Relaxed point defects in TaTi2NbC4 (R-3m)

Each is one defect in a periodic cell, named by the atoms that it adds and removes. Nearby atoms may have rearranged, and its site needn't be the most stable one. Unless it was free, the lattice is the bulk crystal's, which may come from another functional.

Cu in place of one Ti atom (C36CuNb9Ta9Ti17), relaxed in r2SCAN:
72
Lattice="-1.5586 -0.8999 -10.1509 -7.7932 0.8999 10.1509 10.9105 6.2992 -20.3019" pbc="T T T"
C 9.351 5.399 -26.671
Nb 7.798 4.502 -25.361
C 6.24 3.603 -24.061
Cu 9.354 5.401 -23.145
Ti 6.254 5.396 -22.837
C 4.677 4.499 -21.569
C 7.756 4.478 -21.534
Ta 3.128 3.595 -20.269
Ta 6.225 3.594 -20.259
Ta 4.676 6.296 -20.303
Ta 7.811 6.289 -20.33
Ta 10.892 6.289 -20.33
C 4.676 2.7 -18.999
C 3.117 5.402 -19.014
C 6.234 5.4 -19.015
C 9.352 5.4 -19.02
Ti 3.121 1.802 -17.757
Ti 1.555 4.507 -17.759
Ti 7.799 4.503 -17.758
Ti 4.676 4.504 -17.734
C 3.118 3.602 -16.521
C 6.234 3.599 -16.514
C 4.675 6.299 -16.526
C 7.794 6.296 -16.529
Nb 1.558 2.688 -15.253
Nb 4.673 2.698 -15.201
Nb 3.11 5.402 -15.207
Nb 6.235 5.401 -15.214
C 1.559 4.443 -13.954
C -0.002 1.801 -13.927
C 3.118 1.8 -13.925
C 4.672 4.502 -13.911
Ti 1.556 0.898 -12.703
Ti 0.007 3.618 -12.686
Ti 3.105 3.616 -12.688
Ti 6.236 3.6 -12.673
Ti 4.655 6.302 -12.689
C -0.004 -0.002 -11.434
C -1.559 2.701 -11.418
C 1.558 2.704 -11.433
C 4.677 2.7 -11.418
C 3.153 5.379 -11.384
Ta -0.003 1.801 -10.152
Ta 3.123 1.803 -10.158
Ta 1.559 4.52 -10.179
Ta -3.116 1.811 -10.118
C -1.556 0.899 -8.863
C 1.558 0.9 -8.878
C 0 3.599 -8.864
C 3.117 3.598 -8.868
Ti -3.113 -0.007 -7.608
Ti -0.007 -0.004 -7.609
Ti -1.554 2.697 -7.583
Ti 1.555 2.709 -7.63
C -3.115 1.799 -6.371
C -0.001 1.799 -6.375
C 3.116 1.799 -6.38
C 1.556 4.502 -6.378
Nb -4.686 0.905 -5.103
Nb -1.56 0.892 -5.056
Nb 1.566 0.904 -5.112
Nb 0.002 3.599 -5.063
C -6.235 -0.002 -3.776
C -3.166 0.028 -3.803
C 0.053 0.031 -3.804
C -1.558 2.695 -3.76
Ti -3.109 1.78 -2.537
Ti -0.008 1.781 -2.539
C -4.673 0.897 -1.282
C -1.558 0.941 -1.233
C -3.119 1.8 1.283
Ti -4.67 0.892 2.521

Cu in place of one Ta atom (C36CuNb9Ta8Ti18), relaxed in r2SCAN:
72
Lattice="-1.5586 -0.8999 -10.1509 -7.7932 0.8999 10.1509 10.9105 6.2992 -20.3019" pbc="T T T"
Cu 9.369 5.409 -30.329
C 9.356 5.401 -26.697
Nb 7.801 4.504 -25.382
C 6.239 3.602 -24.066
Ti 6.239 5.406 -22.837
Ti 9.374 5.412 -22.817
C 4.673 4.504 -21.576
C 7.803 4.505 -21.578
Ta 6.239 3.602 -20.278
C 4.68 2.702 -19.023
C 3.163 5.376 -18.994
C 6.238 5.401 -19.023
C 9.312 5.376 -18.998
Ti 3.128 1.806 -17.779
Ti 1.564 4.524 -17.787
Ti 4.69 4.499 -17.736
Ti 7.788 4.497 -17.725
C 3.122 3.601 -16.531
C 6.238 3.602 -16.525
C 4.681 6.301 -16.523
C 7.794 6.297 -16.527
Nb 1.559 2.706 -15.251
Nb 4.679 2.702 -15.226
Nb 3.116 5.41 -15.224
Nb 6.235 5.407 -15.199
C 0.007 1.801 -13.927
C 3.12 1.801 -13.929
C 1.562 4.499 -13.931
C 4.679 4.499 -13.923
Ti 1.573 0.908 -12.728
Ti 0.008 3.6 -12.686
Ti 3.118 3.587 -12.718
Ti 6.231 3.597 -12.676
Ti 4.655 6.312 -12.665
C 0.046 0.027 -11.456
C 3.12 5.352 -11.459
C -1.556 2.695 -11.425
C 1.562 2.701 -11.431
C 4.679 2.701 -11.431
Ta -0.016 1.761 -10.157
Ta 3.119 1.801 -10.175
Ta 1.583 4.542 -10.153
Ta 4.654 4.542 -10.155
C 1.556 0.898 -8.877
C 0.003 3.602 -8.872
C 3.121 3.608 -8.878
C -1.556 0.951 -8.843
Ti -3.093 -0.008 -7.636
Ti -0.013 -0.008 -7.635
Ti -1.552 2.712 -7.585
Ti 1.557 2.704 -7.617
C -3.114 1.804 -6.38
C 0.004 1.804 -6.372
C 3.119 1.801 -6.388
C 1.558 4.501 -6.376
Nb -4.67 0.897 -5.1
Nb -1.55 0.893 -5.074
Nb 1.557 0.899 -5.068
Nb 0.007 3.596 -5.048
C -6.229 0.005 -3.776
C -3.116 0.003 -3.78
C 0.003 0.002 -3.755
C -1.558 2.702 -3.772
Ti -3.128 1.806 -2.567
Ti 0.001 1.776 -2.514
C -4.673 0.902 -1.28
C -1.598 0.926 -1.309
Ta -6.276 0.005 -0.006
Ta -3.068 -0.001 -0.002
Ta -1.532 2.66 -0.004
C -3.108 1.799 1.273
Ti -4.673 0.897 2.534

Cu in place of one Nb atom (C36CuNb8Ta9Ti18), relaxed in r2SCAN:
72
Lattice="-1.5586 -0.8999 -10.1509 -7.7932 0.8999 10.1509 10.9105 6.2992 -20.3019" pbc="T T T"
C 9.393 5.423 -26.704
Cu 7.803 4.505 -25.111
C 6.2 3.579 -24.055
Ti 6.251 5.394 -22.868
Ti 9.342 5.394 -22.867
C 4.678 4.498 -21.582
C 7.796 4.501 -21.591
Ta 3.118 3.607 -20.28
Ta 6.244 3.605 -20.304
Ta 7.801 6.295 -20.299
C 4.68 2.702 -19.016
C 3.122 5.405 -19.027
C 6.237 5.402 -19.03
C 9.356 5.401 -19.012
Ti 4.682 4.506 -17.751
Ti 3.116 1.799 -17.743
Ti 1.542 4.512 -17.736
Ti 7.817 4.513 -17.735
C 7.76 6.322 -16.556
C 3.115 3.604 -16.527
C 6.244 3.605 -16.529
C 4.678 6.301 -16.532
Nb 1.537 2.74 -15.236
Nb 4.681 2.703 -15.208
Nb 3.075 5.406 -15.238
Nb 6.282 5.399 -15.234
C 0.004 1.808 -13.933
C 3.122 1.802 -13.926
C 1.599 4.479 -13.902
C 4.68 4.501 -13.927
Ti 1.568 0.905 -12.718
Ti 0.003 3.616 -12.717
Ti 3.127 3.598 -12.676
Ti 6.231 3.598 -12.663
Ti 4.678 6.296 -12.706
C 0.002 0.001 -11.442
C -1.559 2.702 -11.431
C 1.564 2.701 -11.435
C 4.681 2.703 -11.43
C 3.123 5.401 -11.427
Ta 0.001 1.805 -10.171
Ta 3.12 1.801 -10.15
Ta -1.559 -0.9 -10.145
Ta -3.111 1.797 -10.129
Ta 1.559 4.508 -10.148
C -1.551 0.901 -8.876
C 1.562 0.902 -8.878
C 0.004 3.6 -8.879
C 3.12 3.599 -8.873
Ti -3.114 -0.021 -7.585
Ti 0.018 0.01 -7.643
Ti -1.55 2.701 -7.6
Ti 1.561 2.686 -7.634
C -3.114 1.795 -6.376
C 0.003 1.801 -6.381
C 3.12 1.802 -6.38
C 1.562 4.459 -6.405
Nb -4.651 0.86 -5.085
Nb -1.574 0.86 -5.087
Nb 1.56 0.9 -5.096
Nb 0.024 3.641 -5.083
C -6.226 -0.001 -3.782
C -3.114 0.045 -3.751
C -0.003 -0.002 -3.781
C -1.556 2.702 -3.776
Ti -0.001 1.803 -2.555
Ti -3.113 1.809 -2.525
C -4.672 0.904 -1.284
C -1.554 0.904 -1.276
Ta -6.229 -0.001 -0.021
C -3.116 1.802 1.278
Ti -4.687 0.909 2.517

Cu in place of one C atom (C35CuNb9Ta9Ti18), relaxed in r2SCAN:
72
Lattice="-1.5586 -0.8999 -10.1509 -7.7932 0.8999 10.1509 10.9105 6.2992 -20.3019" pbc="T T T"
Ta 9.353 5.4 -30.397
Cu 9.354 5.4 -26.803
Nb 7.691 4.44 -25.269
C 6.23 3.597 -24.055
Ti 9.36 5.404 -22.857
Ti 6.233 5.418 -22.823
C 4.681 4.501 -21.581
C 7.792 4.499 -21.576
Ta 3.134 3.609 -20.32
Ta 6.239 3.602 -20.293
Ta 4.68 6.29 -20.318
Ta 7.799 6.286 -20.311
C 4.685 2.705 -19.031
C 3.128 5.396 -19.02
C 6.238 5.393 -19.026
C 9.351 5.399 -19.018
Ti 1.563 4.313 -17.856
Ti 4.662 4.513 -17.752
Ti 7.814 4.511 -17.75
Ti 3.128 1.806 -17.748
C 3.121 3.594 -16.529
C 6.236 3.6 -16.53
C 4.685 6.304 -16.53
C 7.79 6.304 -16.529
Nb 1.561 2.724 -15.228
Nb 4.668 2.695 -15.24
Nb 6.238 5.417 -15.245
Nb 3.225 5.343 -15.117
C 0.01 1.797 -13.92
C 3.114 1.798 -13.914
C 1.563 4.499 -13.91
C 4.687 4.498 -13.903
Ti 1.565 0.903 -12.708
Ti 0.015 3.589 -12.672
Ti 3.105 3.587 -12.676
Ti 6.24 3.603 -12.696
Ti 4.679 6.323 -12.673
C 0.003 0.002 -11.429
C -1.555 2.703 -11.43
C 1.56 2.703 -11.438
C 4.681 2.703 -11.432
C 3.122 5.402 -11.42
Ta -3.101 1.809 -10.169
Ta -0.006 1.808 -10.167
Ta 3.118 1.8 -10.155
Ta 1.55 4.511 -10.16
C -1.556 0.91 -8.869
C 1.584 0.915 -8.885
C -0.003 3.606 -8.875
C 3.121 3.576 -8.887
Ti -3.277 0.097 -7.705
Ti 0.167 0.096 -7.703
Ti -1.554 2.681 -7.601
Ti 1.552 2.707 -7.59
C -3.12 1.806 -6.378
C 0.009 1.805 -6.379
C 3.122 1.802 -6.362
C 1.562 4.494 -6.378
Nb -4.654 0.89 -5.077
Nb 1.545 0.892 -5.076
Nb 0.017 3.593 -5.095
Nb -1.554 1.021 -4.966
C -6.232 0.01 -3.769
C -3.116 0.004 -3.759
C 0.007 0.004 -3.756
C -1.554 2.71 -3.752
Ti -3.134 1.795 -2.525
Ti 0.022 1.79 -2.522
C -4.672 0.899 -1.287
C -1.554 0.903 -1.269
C -3.135 1.815 1.264
Ti -4.673 0.89 2.561
